Relaxed structures from a DFT study of an adatom of Te on free-standing monolayer GaTe

They can include metastable forms and reference structures, such as a clean host or a free molecule. Learned potentials proposed many of the starting structures, and made any amorphous part.

A slab (Ga72Te73, charge +2), relaxed in HSE06:
145
Lattice="24.5458 0 0 -12.2729 21.2573 0 0 0 21" pbc="T T F"
Te 4.077 2.477 7.076
Te 2.019 5.943 7.224
Te 6.133 5.942 7.228
Te -4.095 9.431 7.241
Te 12.248 9.429 7.243
Te 16.349 9.426 7.236
Te -0.015 9.458 7.246
Te 4.076 9.473 7.24
Te 8.167 9.457 7.247
Te -6.13 12.957 7.219
Te 14.285 12.956 7.218
Te -8.196 16.47 7.17
Te -4.075 16.511 7.234
Te 12.229 16.511 7.23
Te -10.276 20.038 7.202
Te -6.116 20.04 7.209
Te 8.179 2.349 7.312
Te -0.026 2.351 7.303
Te 12.265 2.357 7.291
Te 16.348 2.356 7.288
Te 20.433 2.358 7.284
Te -2.06 5.898 7.25
Te 10.213 5.897 7.256
Te 14.304 5.891 7.263
Te 18.394 5.892 7.261
Te -2.049 12.987 7.253
Te 2.032 13.007 7.261
Te 6.12 13.006 7.26
Te 10.202 12.986 7.251
Te -0.009 16.544 7.282
Te 4.075 16.548 7.287
Te 8.16 16.543 7.276
Te 2.029 20.081 7.299
Te 6.122 20.081 7.296
Te 10.212 20.086 7.343
Te -2.06 20.086 7.351
Ga 4.075 0.091 8.196
Ga 2.044 3.586 8.447
Ga 16.349 14.098 8.448
Ga -6.16 17.643 8.414
Ga 14.313 17.643 8.411
Ga 14.312 3.548 8.541
Ga 18.386 3.549 8.538
Ga 6.108 3.585 8.451
Ga 10.242 3.563 8.539
Ga 22.456 3.564 8.531
Ga -0.028 7.105 8.502
Ga 4.075 7.115 8.483
Ga 8.181 7.105 8.505
Ga 12.263 7.078 8.513
Ga 16.349 7.076 8.512
Ga 20.436 7.079 8.509
Ga -2.062 10.622 8.506
Ga 2.028 10.641 8.507
Ga 6.123 10.64 8.507
Ga 10.215 10.622 8.506
Ga 14.301 10.595 8.489
Ga 18.398 10.595 8.489
Ga -4.102 14.141 8.497
Ga 12.255 14.14 8.492
Ga -0.013 14.17 8.523
Ga 4.076 14.177 8.527
Ga 8.165 14.17 8.52
Ga -2.054 17.691 8.538
Ga 6.118 17.719 8.548
Ga 10.206 17.691 8.529
Ga -12.249 21.241 8.508
Ga -4.143 21.24 8.519
Ga 12.287 0.018 8.571
Ga 16.349 0.007 8.555
Ga 20.411 0.019 8.563
Ga 2.035 17.719 8.552
Ga 4.072 0.277 10.612
Ga 2.03 3.61 10.903
Ga 6.12 3.609 10.908
Ga 4.075 7.122 10.936
Ga 14.301 10.591 10.943
Ga 18.398 10.591 10.943
Ga 16.349 14.05 10.901
Ga 12.255 14.126 10.948
Ga -6.18 17.473 10.865
Ga 14.332 17.476 10.862
Ga 12.308 0.029 11.023
Ga 16.349 0.01 11.01
Ga 20.39 0.03 11.016
Ga 8.374 0.156 10.998
Ga 24.325 0.156 10.99
Ga 10.267 3.597 10.991
Ga 14.317 3.557 10.996
Ga 18.382 3.557 10.992
Ga 22.431 3.598 10.984
Ga -0.029 7.109 10.955
Ga 8.181 7.109 10.958
Ga 12.269 7.09 10.967
Ga 16.349 7.081 10.965
Ga 20.43 7.091 10.964
Ga -2.063 10.621 10.96
Ga 2.028 10.641 10.96
Ga 6.123 10.641 10.96
Ga 10.215 10.621 10.959
Ga -4.102 14.126 10.953
Ga -0.014 14.168 10.977
Ga 4.076 14.174 10.98
Ga 8.167 14.168 10.973
Ga -2.059 17.697 10.987
Ga 2.033 17.717 11.005
Ga 6.12 17.717 11.002
Ga 10.21 17.698 10.979
Te -10.104 20.041 11.894
Te -6.293 20.042 11.888
Te -0.006 2.448 12.231
Te 4.074 2.396 12.166
Te 8.157 2.448 12.237
Te -2.063 5.937 12.24
Te 2.035 5.926 12.196
Te 6.115 5.927 12.198
Te 10.216 5.938 12.244
Te 14.306 5.917 12.238
Te 18.394 5.917 12.236
Te -4.106 9.445 12.219
Te 12.259 9.446 12.219
Te 16.349 9.442 12.213
Te -0.013 9.456 12.221
Te 4.076 9.459 12.215
Te 8.165 9.457 12.221
Te -6.151 12.954 12.2
Te -2.063 12.982 12.225
Te 2.029 12.993 12.233
Te 6.125 12.994 12.232
Te 10.216 12.984 12.222
Te 14.303 12.955 12.198
Te -8.198 16.412 12.193
Te -4.126 16.511 12.223
Te 8.179 16.531 12.247
Te 12.276 16.513 12.216
Te 12.266 2.384 12.274
Te 16.35 2.371 12.261
Te 20.433 2.384 12.268
Te -0.025 16.53 12.252
Te 4.077 16.529 12.253
Te -2.04 20.07 12.274
Te 2.042 20.074 12.281
Te 6.113 20.074 12.277
Te 10.193 20.07 12.265
Te -8.194 20.012 13.924

A slab (Ga72Te73, charge +1, net moment 1 μB), relaxed in HSE06:
145
Lattice="24.5458 0 0 -12.2729 21.2573 0 0 0 21" pbc="T T F"
Te -0.004 2.388 6.889
Te 4.097 2.389 6.884
Te 8.187 2.364 6.916
Te 12.276 2.363 6.911
Te 16.363 2.363 6.912
Te 20.451 2.364 6.917
Te -2.048 5.911 6.911
Te 2.046 5.912 6.914
Te 6.141 5.912 6.911
Te 10.23 5.905 6.91
Te 14.319 5.904 6.91
Te 18.408 5.905 6.911
Te -4.089 9.447 6.91
Te 8.181 9.447 6.909
Te 12.273 9.444 6.909
Te 16.365 9.444 6.909
Te 0 9.45 6.912
Te 4.091 9.45 6.911
Te -6.131 12.981 6.909
Te -2.043 12.989 6.911
Te 2.046 12.991 6.912
Te 6.135 12.989 6.911
Te 10.223 12.981 6.909
Te 14.319 12.983 6.914
Te -8.161 16.51 6.878
Te -4.085 16.53 6.913
Te 0.002 16.533 6.912
Te 4.09 16.533 6.912
Te 8.177 16.53 6.914
Te 12.252 16.511 6.877
Te -6.11 20.07 6.888
Te -2.037 20.077 6.912
Te 2.046 20.076 6.912
Te 6.13 20.077 6.913
Te 10.203 20.068 6.892
Te -10.223 20.068 6.972
Ga 4.14 0.03 8.097
Ga 24.505 0.025 8.094
Ga 14.318 17.642 8.098
Ga -6.132 17.708 8.147
Ga 10.224 17.705 8.149
Ga 8.201 0.004 8.163
Ga 12.281 0.005 8.167
Ga 16.357 0.005 8.167
Ga 20.437 0.004 8.164
Ga 10.238 3.549 8.167
Ga 14.319 3.546 8.167
Ga 18.4 3.549 8.167
Ga 2.048 3.553 8.152
Ga 6.149 3.557 8.161
Ga 22.488 3.557 8.163
Ga -0.005 7.094 8.166
Ga 4.097 7.094 8.165
Ga 8.19 7.089 8.165
Ga 12.276 7.084 8.166
Ga 16.362 7.084 8.166
Ga 20.448 7.089 8.166
Ga -2.046 10.628 8.166
Ga 2.046 10.631 8.167
Ga 6.138 10.628 8.166
Ga 10.228 10.618 8.165
Ga 14.319 10.615 8.165
Ga 18.41 10.618 8.165
Ga -4.087 14.163 8.164
Ga 0.002 14.171 8.166
Ga 4.09 14.171 8.167
Ga 8.179 14.163 8.164
Ga 12.266 14.154 8.158
Ga 16.371 14.153 8.158
Ga -2.037 17.715 8.165
Ga 2.046 17.715 8.168
Ga 6.129 17.715 8.166
Ga 4.312 0.147 10.545
Ga 24.319 0.144 10.542
Ga 14.313 17.456 10.544
Ga 8.221 0.011 10.619
Ga 12.284 0.006 10.62
Ga 16.354 0.006 10.62
Ga 20.416 0.011 10.62
Ga 14.319 3.546 10.62
Ga 2.049 3.56 10.605
Ga 6.162 3.572 10.617
Ga 10.242 3.551 10.62
Ga 18.396 3.551 10.62
Ga 22.474 3.572 10.618
Ga -0.005 7.096 10.618
Ga 4.097 7.096 10.617
Ga 8.193 7.092 10.618
Ga 12.277 7.084 10.619
Ga 16.361 7.084 10.619
Ga 20.445 7.092 10.619
Ga -2.046 10.629 10.62
Ga 2.046 10.632 10.619
Ga 6.138 10.629 10.619
Ga 10.228 10.615 10.617
Ga 14.319 10.612 10.617
Ga 18.41 10.615 10.618
Ga 12.262 14.136 10.615
Ga 16.375 14.134 10.615
Ga -4.088 14.163 10.616
Ga 0.002 14.171 10.619
Ga 4.09 14.17 10.619
Ga 8.179 14.162 10.617
Ga -6.131 17.705 10.6
Ga -2.037 17.715 10.617
Ga 2.046 17.715 10.621
Ga 6.128 17.715 10.618
Ga 10.223 17.701 10.603
Te -10.221 20.058 11.437
Te -0.006 2.396 11.89
Te 4.099 2.397 11.894
Te 8.189 2.367 11.873
Te 12.276 2.363 11.878
Te 16.361 2.363 11.878
Te 20.449 2.367 11.875
Te -2.051 5.917 11.877
Te 2.046 5.907 11.867
Te 6.143 5.917 11.876
Te 10.231 5.907 11.877
Te 14.319 5.905 11.876
Te 18.407 5.907 11.877
Te -4.09 9.448 11.877
Te 8.182 9.448 11.877
Te 12.273 9.444 11.876
Te 16.364 9.444 11.876
Te 0.001 9.45 11.875
Te 4.091 9.45 11.875
Te -6.129 12.978 11.875
Te -2.045 12.992 11.875
Te 2.046 12.991 11.875
Te 6.136 12.991 11.875
Te 10.221 12.978 11.875
Te 14.318 12.982 11.868
Te -8.165 16.51 11.883
Te -4.095 16.535 11.864
Te 0 16.532 11.875
Te 4.091 16.532 11.876
Te 8.185 16.534 11.865
Te 12.254 16.509 11.89
Te -6.112 20.071 11.878
Te -2.032 20.075 11.878
Te 2.046 20.076 11.878
Te 6.124 20.075 11.879
Te 10.203 20.068 11.881
Te -10.275 20.105 14.123

A slab (Ga72Te73, charge +1, net moment 1 μB), relaxed in HSE06:
145
Lattice="24.5458 0 0 -12.2729 21.2573 0 0 0 21" pbc="T T F"
Te -0.036 2.344 6.882
Te 8.203 2.343 6.885
Te 12.274 2.351 6.914
Te 16.356 2.351 6.913
Te 20.438 2.352 6.912
Te -2.059 5.898 6.918
Te 2.029 5.922 6.886
Te 6.138 5.921 6.889
Te 10.225 5.897 6.92
Te 14.313 5.896 6.913
Te 18.399 5.896 6.912
Te -4.101 9.439 6.913
Te -0.013 9.445 6.914
Te 4.084 9.443 6.917
Te 8.18 9.444 6.915
Te 12.268 9.439 6.914
Te 16.356 9.438 6.914
Te -6.144 12.978 6.914
Te -2.053 12.981 6.914
Te 2.038 12.982 6.915
Te 6.129 12.981 6.915
Te 10.22 12.981 6.914
Te 14.311 12.978 6.914
Te -8.189 16.519 6.92
Te -4.095 16.517 6.916
Te -0.006 16.522 6.915
Te 4.083 16.522 6.915
Te 8.173 16.521 6.915
Te 12.263 16.517 6.915
Te -10.255 20.049 6.893
Te -6.123 20.049 6.893
Te -2.047 20.062 6.918
Te 2.04 20.064 6.915
Te 6.127 20.064 6.914
Te 10.214 20.062 6.916
Te 4.083 2.36 6.978
Ga 1.979 3.565 8.102
Ga 6.186 3.563 8.103
Ga -8.189 21.199 8.094
Ga 10.238 3.535 8.164
Ga 14.319 3.537 8.169
Ga 18.394 3.537 8.168
Ga 22.474 3.535 8.162
Ga -0.02 7.09 8.164
Ga 4.083 7.081 8.151
Ga 8.187 7.09 8.166
Ga 12.277 7.081 8.17
Ga 16.356 7.079 8.169
Ga 20.436 7.082 8.168
Ga -2.062 10.623 8.169
Ga 2.033 10.624 8.168
Ga 6.134 10.624 8.168
Ga 10.229 10.623 8.17
Ga 14.314 10.617 8.17
Ga 18.399 10.617 8.169
Ga 16.356 14.15 8.17
Ga -4.099 14.153 8.17
Ga -0.008 14.16 8.17
Ga 4.083 14.162 8.17
Ga 8.175 14.16 8.17
Ga 12.266 14.153 8.169
Ga -6.138 17.686 8.167
Ga -2.049 17.696 8.17
Ga 2.04 17.703 8.17
Ga 6.127 17.703 8.169
Ga 10.216 17.696 8.168
Ga 14.305 17.686 8.167
Ga -4.088 21.246 8.154
Ga 0.002 21.248 8.169
Ga 4.083 21.248 8.169
Ga 8.165 21.248 8.167
Ga 12.255 21.247 8.152
Ga 1.804 3.651 10.549
Ga -8.188 20.976 10.542
Ga 10.257 3.539 10.62
Ga 14.322 3.538 10.621
Ga 18.391 3.538 10.62
Ga 22.456 3.539 10.618
Ga 6.365 3.65 10.55
Ga -0.035 7.104 10.62
Ga 4.083 7.083 10.604
Ga 8.203 7.104 10.622
Ga 12.28 7.083 10.622
Ga 16.356 7.079 10.622
Ga 20.433 7.083 10.621
Ga -2.064 10.625 10.621
Ga 2.033 10.624 10.62
Ga 6.134 10.624 10.621
Ga 10.231 10.625 10.622
Ga 14.314 10.616 10.623
Ga 18.399 10.616 10.622
Ga -4.098 14.149 10.622
Ga 12.265 14.149 10.622
Ga 16.356 14.145 10.623
Ga -0.008 14.16 10.623
Ga 4.084 14.162 10.622
Ga 8.175 14.16 10.623
Ga -6.133 17.666 10.623
Ga -2.048 17.695 10.622
Ga 2.04 17.702 10.622
Ga 6.127 17.702 10.622
Ga 10.215 17.695 10.62
Ga 14.3 17.666 10.623
Ga -4.082 21.245 10.608
Ga 0.004 21.247 10.621
Ga 4.084 21.248 10.622
Ga 8.164 21.248 10.619
Ga 12.249 21.247 10.606
Te 4.081 2.369 11.436
Te -0.042 2.343 11.897
Te 8.209 2.342 11.9
Te 12.279 2.351 11.879
Te 16.357 2.351 11.88
Te 20.434 2.351 11.878
Te -2.061 5.897 11.873
Te 2.027 5.918 11.884
Te 6.139 5.918 11.884
Te 10.228 5.897 11.875
Te 14.315 5.896 11.88
Te 18.398 5.896 11.879
Te -4.101 9.439 11.88
Te -0.014 9.449 11.88
Te 4.083 9.431 11.868
Te 8.181 9.449 11.881
Te 12.269 9.439 11.88
Te 16.357 9.437 11.879
Te -6.143 12.976 11.88
Te -2.053 12.98 11.88
Te 2.039 12.98 11.878
Te 6.128 12.98 11.878
Te 10.22 12.981 11.88
Te 14.31 12.977 11.88
Te -8.189 16.515 11.878
Te -4.091 16.512 11.881
Te -0.005 16.522 11.879
Te 4.084 16.522 11.878
Te 8.173 16.522 11.878
Te 12.258 16.512 11.881
Te -10.257 20.048 11.887
Te -6.121 20.047 11.889
Te -2.053 20.066 11.87
Te 2.04 20.064 11.879
Te 6.128 20.064 11.878
Te 10.22 20.066 11.869
Te 4.087 2.197 14.118

A slab (Ga72Te73), relaxed in HSE06:
145
Lattice="24.5458 0 0 -12.2729 21.2573 0 0 0 21" pbc="T T F"
Te 0.009 2.371 6.82
Te 4.104 2.372 6.82
Te 8.192 2.355 6.844
Te 12.285 2.355 6.838
Te 16.374 2.355 6.836
Te 20.467 2.355 6.844
Te -2.036 5.901 6.838
Te 2.057 5.895 6.849
Te 6.15 5.901 6.84
Te 10.239 5.899 6.837
Te 14.33 5.898 6.837
Te 18.42 5.899 6.836
Te -4.078 9.442 6.838
Te 0.012 9.442 6.84
Te 4.102 9.441 6.841
Te 8.193 9.441 6.839
Te 12.284 9.441 6.837
Te 16.376 9.441 6.838
Te -6.122 12.98 6.838
Te -2.034 12.985 6.841
Te 2.056 12.984 6.841
Te 6.148 12.984 6.84
Te 10.238 12.981 6.84
Te 14.33 12.985 6.844
Te -8.156 16.516 6.821
Te 0.01 16.526 6.841
Te 4.102 16.526 6.84
Te 8.196 16.528 6.849
Te 12.271 16.517 6.82
Te -6.108 20.062 6.821
Te -2.029 20.069 6.837
Te 2.057 20.068 6.838
Te 6.144 20.07 6.838
Te 10.224 20.063 6.82
Te -4.082 16.528 6.851
Te -10.216 20.07 6.91
Ga 4.146 0.017 8.072
Ga 24.513 0.019 8.074
Ga -2.034 3.542 8.093
Ga 2.057 3.529 8.096
Ga 6.148 3.54 8.094
Ga 10.241 3.538 8.091
Ga 14.33 3.537 8.09
Ga 18.418 3.538 8.089
Ga -4.082 7.081 8.091
Ga 0.009 7.081 8.093
Ga 4.105 7.08 8.094
Ga 8.196 7.081 8.092
Ga 12.285 7.079 8.09
Ga 16.375 7.079 8.09
Ga -6.124 10.62 8.091
Ga -2.033 10.623 8.093
Ga 2.057 10.623 8.093
Ga 6.148 10.622 8.093
Ga 10.239 10.619 8.092
Ga 14.33 10.619 8.091
Ga -8.164 14.16 8.094
Ga -4.08 14.161 8.095
Ga 0.011 14.165 8.094
Ga 4.102 14.165 8.093
Ga 8.194 14.162 8.094
Ga 12.281 14.163 8.095
Ga -6.13 17.711 8.098
Ga -2.031 17.71 8.095
Ga 2.057 17.707 8.093
Ga 6.145 17.709 8.093
Ga 10.245 17.711 8.096
Ga 14.331 17.658 8.072
Ga -4.072 21.248 8.094
Ga 8.188 21.248 8.093
Ga 0.014 21.251 8.091
Ga 4.1 21.251 8.09
Ga 4.23 0.066 10.524
Ga 24.43 0.067 10.523
Ga -2.029 3.539 10.548
Ga 6.141 3.537 10.55
Ga 10.24 3.537 10.543
Ga 14.33 3.537 10.542
Ga 18.419 3.537 10.541
Ga -4.082 7.081 10.543
Ga 0.009 7.08 10.546
Ga 4.104 7.08 10.546
Ga 8.196 7.08 10.545
Ga 12.285 7.079 10.543
Ga 16.375 7.079 10.542
Ga -6.125 10.62 10.544
Ga -2.034 10.623 10.546
Ga 2.056 10.623 10.546
Ga 6.148 10.622 10.546
Ga 10.239 10.62 10.545
Ga 14.33 10.621 10.543
Ga -8.165 14.169 10.55
Ga -4.081 14.162 10.548
Ga 0.011 14.165 10.547
Ga 4.102 14.165 10.546
Ga 8.194 14.163 10.546
Ga 12.28 14.17 10.55
Ga 14.33 17.561 10.524
Ga -2.032 17.71 10.548
Ga 2.056 17.707 10.546
Ga 6.146 17.71 10.545
Ga -4.081 21.243 10.55
Ga 8.193 21.245 10.548
Ga 0.013 21.252 10.544
Ga 4.1 21.252 10.543
Ga 2.057 3.525 10.554
Ga -6.135 17.713 10.556
Ga 10.249 17.713 10.553
Te -10.217 20.07 11.535
Te 0.007 2.372 11.834
Te 4.105 2.369 11.836
Te 8.193 2.355 11.791
Te 12.285 2.356 11.795
Te 16.375 2.356 11.795
Te 20.466 2.356 11.789
Te -2.038 5.902 11.797
Te 2.056 5.895 11.793
Te 6.151 5.901 11.797
Te 10.24 5.898 11.796
Te 14.33 5.898 11.795
Te 18.42 5.898 11.795
Te -4.079 9.441 11.797
Te 0.012 9.441 11.799
Te 4.102 9.441 11.798
Te 8.193 9.441 11.798
Te 12.285 9.44 11.796
Te 16.375 9.44 11.795
Te -6.124 12.979 11.799
Te -2.033 12.984 11.8
Te 2.057 12.984 11.799
Te 6.147 12.984 11.798
Te 10.238 12.98 11.797
Te 14.33 12.984 11.791
Te -8.16 16.516 11.837
Te -4.082 16.528 11.795
Te 0.012 16.526 11.8
Te 4.102 16.526 11.799
Te 8.196 16.529 11.793
Te 12.274 16.518 11.836
Te -6.11 20.066 11.837
Te -2.029 20.071 11.799
Te 2.057 20.07 11.797
Te 6.143 20.071 11.797
Te 10.222 20.066 11.834
Te -10.205 20.062 14.18

A slab (Ga72Te73), relaxed in HSE06:
145
Lattice="24.5458 0 0 -12.2729 21.2573 0 0 0 21" pbc="T T F"
Te -0.002 2.38 6.82
Te 4.092 2.379 6.821
Te 12.272 2.362 6.843
Te 16.363 2.362 6.843
Te -2.048 5.907 6.846
Te 6.137 5.907 6.846
Te 10.227 5.906 6.843
Te 14.318 5.905 6.844
Te 18.409 5.905 6.843
Te -4.091 9.448 6.844
Te 0 9.448 6.846
Te 4.09 9.448 6.846
Te 8.181 9.449 6.844
Te 12.272 9.448 6.843
Te 16.363 9.448 6.843
Te -6.136 12.989 6.846
Te -2.046 12.991 6.846
Te 2.045 12.991 6.846
Te 6.136 12.991 6.846
Te 10.226 12.989 6.846
Te -8.169 16.524 6.821
Te -0.001 16.533 6.846
Te 4.091 16.534 6.846
Te 12.258 16.524 6.821
Te -6.121 20.07 6.821
Te -2.044 20.077 6.846
Te 2.045 20.076 6.844
Te 6.133 20.077 6.846
Te 10.211 20.069 6.82
Te 8.18 2.362 6.851
Te 20.456 2.362 6.851
Te 2.045 5.902 6.855
Te 14.318 12.993 6.851
Te -4.095 16.536 6.854
Te 8.184 16.536 6.854
Te -10.227 20.076 6.9
Ga 4.131 0.024 8.07
Ga 12.274 0.002 8.097
Ga 16.361 0.002 8.097
Ga 24.505 0.024 8.066
Ga -2.044 3.547 8.1
Ga 2.045 3.535 8.099
Ga 6.133 3.547 8.099
Ga 10.229 3.545 8.097
Ga 14.318 3.544 8.096
Ga 18.407 3.545 8.097
Ga -4.094 7.087 8.097
Ga -0.003 7.087 8.1
Ga 4.093 7.087 8.1
Ga 8.183 7.088 8.097
Ga 12.272 7.086 8.096
Ga 16.363 7.086 8.096
Ga -6.137 10.627 8.097
Ga -2.046 10.629 8.098
Ga 2.045 10.629 8.099
Ga 6.136 10.629 8.098
Ga 10.227 10.627 8.097
Ga 14.318 10.627 8.097
Ga -8.178 14.172 8.1
Ga -4.092 14.169 8.099
Ga 0 14.172 8.099
Ga 4.09 14.172 8.099
Ga 8.181 14.169 8.099
Ga 12.268 14.172 8.099
Ga -6.144 17.719 8.099
Ga -2.044 17.716 8.099
Ga 2.045 17.715 8.098
Ga 6.133 17.716 8.1
Ga 10.234 17.719 8.099
Ga 14.318 17.668 8.07
Ga -4.09 21.254 8.1
Ga 8.18 21.254 8.1
Ga 12.274 0.002 10.549
Ga 16.362 0.002 10.55
Ga 4.217 0.074 10.521
Ga 24.418 0.074 10.517
Ga 10.227 3.544 10.549
Ga 14.318 3.544 10.549
Ga 18.408 3.544 10.549
Ga -4.093 7.087 10.55
Ga 8.183 7.087 10.55
Ga 12.272 7.086 10.549
Ga 16.363 7.086 10.549
Ga -6.137 10.627 10.549
Ga 10.227 10.627 10.549
Ga 14.318 10.629 10.549
Ga 14.318 17.568 10.521
Ga -2.037 3.544 10.555
Ga 2.045 3.529 10.556
Ga 6.127 3.544 10.555
Ga -0.002 7.086 10.551
Ga 4.092 7.086 10.551
Ga -2.046 10.629 10.551
Ga 2.045 10.629 10.551
Ga 6.136 10.629 10.551
Ga -8.177 14.179 10.555
Ga -4.092 14.171 10.551
Ga -0.001 14.172 10.551
Ga 4.09 14.172 10.551
Ga 8.182 14.171 10.551
Ga 12.267 14.179 10.554
Ga -6.15 17.722 10.556
Ga -2.046 17.716 10.551
Ga 2.045 17.715 10.551
Ga 6.135 17.716 10.551
Ga 10.239 17.722 10.556
Ga 8.186 21.25 10.555
Ga -4.095 21.25 10.555
Te -10.229 20.077 11.533
Te -0.003 2.372 11.839
Te 4.092 2.373 11.839
Te 8.18 2.361 11.796
Te 12.272 2.363 11.802
Te 16.363 2.363 11.802
Te 20.456 2.361 11.796
Te -2.049 5.907 11.802
Te 2.045 5.899 11.797
Te 6.138 5.907 11.802
Te 10.227 5.905 11.802
Te 14.318 5.905 11.8
Te 18.408 5.905 11.802
Te -4.092 9.448 11.802
Te 0 9.448 11.803
Te 4.09 9.448 11.803
Te 8.181 9.448 11.802
Te 12.273 9.448 11.802
Te 16.363 9.448 11.802
Te -6.137 12.988 11.802
Te -2.046 12.992 11.803
Te 2.045 12.991 11.803
Te 6.136 12.992 11.803
Te 10.227 12.988 11.802
Te 14.318 12.993 11.796
Te -8.174 16.526 11.839
Te -4.097 16.537 11.797
Te -0.001 16.534 11.803
Te 4.091 16.534 11.803
Te 8.187 16.537 11.797
Te 12.264 16.527 11.839
Te -6.126 20.073 11.839
Te -2.043 20.078 11.802
Te 2.045 20.077 11.802
Te 6.133 20.078 11.802
Te 10.218 20.074 11.839
Te -10.239 20.085 14.18

A slab (Ga72Te73, charge -1, net moment 1 μB), relaxed in HSE06:
145
Lattice="24.5458 0 0 -12.2729 21.2573 0 0 0 21" pbc="T T F"
Te 4.076 2.374 6.746
Te -6.133 20.057 6.745
Te -0.001 2.324 6.832
Te 8.172 2.356 6.76
Te 12.27 2.358 6.754
Te 16.366 2.357 6.757
Te 20.462 2.361 6.764
Te -2.043 5.893 6.777
Te 2.037 5.892 6.78
Te 6.131 5.904 6.762
Te 10.223 5.904 6.754
Te 14.318 5.904 6.755
Te 18.41 5.903 6.761
Te -4.092 9.447 6.769
Te -0.003 9.443 6.773
Te 4.087 9.447 6.769
Te 16.363 9.449 6.761
Te 8.178 9.45 6.761
Te 12.27 9.452 6.758
Te -6.145 12.998 6.776
Te -2.05 12.99 6.773
Te 2.045 12.99 6.773
Te 6.139 12.998 6.776
Te 10.218 12.996 6.758
Te 14.323 12.996 6.762
Te -4.106 16.531 6.779
Te -0.003 16.53 6.768
Te 4.1 16.532 6.776
Te -8.216 16.55 6.831
Te 8.214 16.551 6.837
Te 12.268 16.551 6.825
Te -2.049 20.072 6.762
Te 2.046 20.071 6.76
Te 6.138 20.065 6.76
Te 10.241 20.063 6.828
Te -10.245 20.065 6.852
Ga 4.114 0.012 8.039
Ga 20.447 0 8.038
Ga 2.048 3.529 8.045
Ga 6.118 3.534 8.009
Ga 10.22 3.538 8.003
Ga 14.318 3.539 8.003
Ga 18.416 3.536 8.011
Ga 22.498 3.532 8.045
Ga -4.09 7.08 8.017
Ga -0.003 7.08 8.028
Ga 4.085 7.08 8.018
Ga 8.177 7.087 8.009
Ga 12.27 7.087 8.004
Ga 16.364 7.086 8.008
Ga -6.141 10.632 8.017
Ga -2.048 10.627 8.022
Ga 2.043 10.626 8.022
Ga 6.135 10.631 8.017
Ga 10.225 10.639 8.01
Ga 14.316 10.638 8.011
Ga -4.097 14.171 8.028
Ga -0.003 14.17 8.021
Ga 4.092 14.171 8.027
Ga 8.189 14.171 8.043
Ga 12.269 14.163 8.037
Ga 16.353 14.174 8.045
Ga -6.147 17.723 8.045
Ga -2.054 17.712 8.017
Ga 2.047 17.712 8.017
Ga 6.14 17.719 8.042
Ga -4.108 21.245 8.009
Ga 4.098 21.25 8.009
Ga -0.002 21.252 8.008
Ga 10.253 17.727 8.136
Ga 14.292 17.717 8.138
Ga 12.265 21.232 8.138
Ga 2.048 3.525 10.499
Ga 6.116 3.529 10.463
Ga 10.22 3.539 10.455
Ga 14.318 3.539 10.455
Ga 18.42 3.532 10.463
Ga 22.498 3.531 10.497
Ga -0.003 7.079 10.481
Ga 4.087 7.08 10.47
Ga 8.177 7.088 10.461
Ga 12.27 7.088 10.456
Ga 16.364 7.086 10.46
Ga 20.454 7.081 10.47
Ga -2.048 10.627 10.474
Ga 2.043 10.626 10.474
Ga 6.136 10.629 10.47
Ga 10.227 10.644 10.463
Ga 14.313 10.645 10.463
Ga 18.405 10.63 10.47
Ga -4.098 14.172 10.481
Ga -0.003 14.171 10.474
Ga 4.092 14.172 10.48
Ga 8.191 14.169 10.495
Ga 16.352 14.175 10.497
Ga 12.268 14.254 10.487
Ga -6.151 17.725 10.499
Ga -2.053 17.713 10.47
Ga 2.046 17.713 10.47
Ga 6.139 17.722 10.494
Ga -8.236 21.226 10.504
Ga -4.114 21.246 10.463
Ga 4.103 21.249 10.462
Ga 8.243 21.217 10.487
Ga -0.001 21.251 10.46
Ga 10.265 17.734 10.603
Ga 14.276 17.706 10.604
Ga 12.245 21.224 10.605
Te 4.1 2.363 11.743
Te 8.178 2.359 11.703
Te 12.27 2.361 11.704
Te 16.361 2.36 11.705
Te 20.444 2.352 11.724
Te -2.053 5.908 11.73
Te 2.046 5.906 11.728
Te 6.139 5.901 11.709
Te 10.226 5.902 11.704
Te 14.315 5.903 11.704
Te 18.404 5.9 11.711
Te -4.096 9.445 11.718
Te -0.003 9.447 11.725
Te 4.091 9.444 11.719
Te 8.185 9.447 11.711
Te 12.27 9.446 11.706
Te 16.357 9.446 11.71
Te -6.137 12.982 11.73
Te -2.047 12.988 11.724
Te 2.042 12.988 11.724
Te 6.132 12.984 11.73
Te 10.237 12.985 11.725
Te 14.303 12.987 11.723
Te -4.089 16.533 11.728
Te -0.003 16.535 11.718
Te 4.083 16.532 11.729
Te -6.132 20.083 11.742
Te -2.048 20.08 11.708
Te 2.046 20.078 11.711
Te 6.135 20.086 11.725
Te -0.004 2.38 11.769
Te -8.168 16.52 11.769
Te 8.166 16.523 11.753
Te 12.264 16.516 11.901
Te -10.29 20.039 11.929
Te 10.202 20.079 11.891
Te 12.784 19.165 14.255
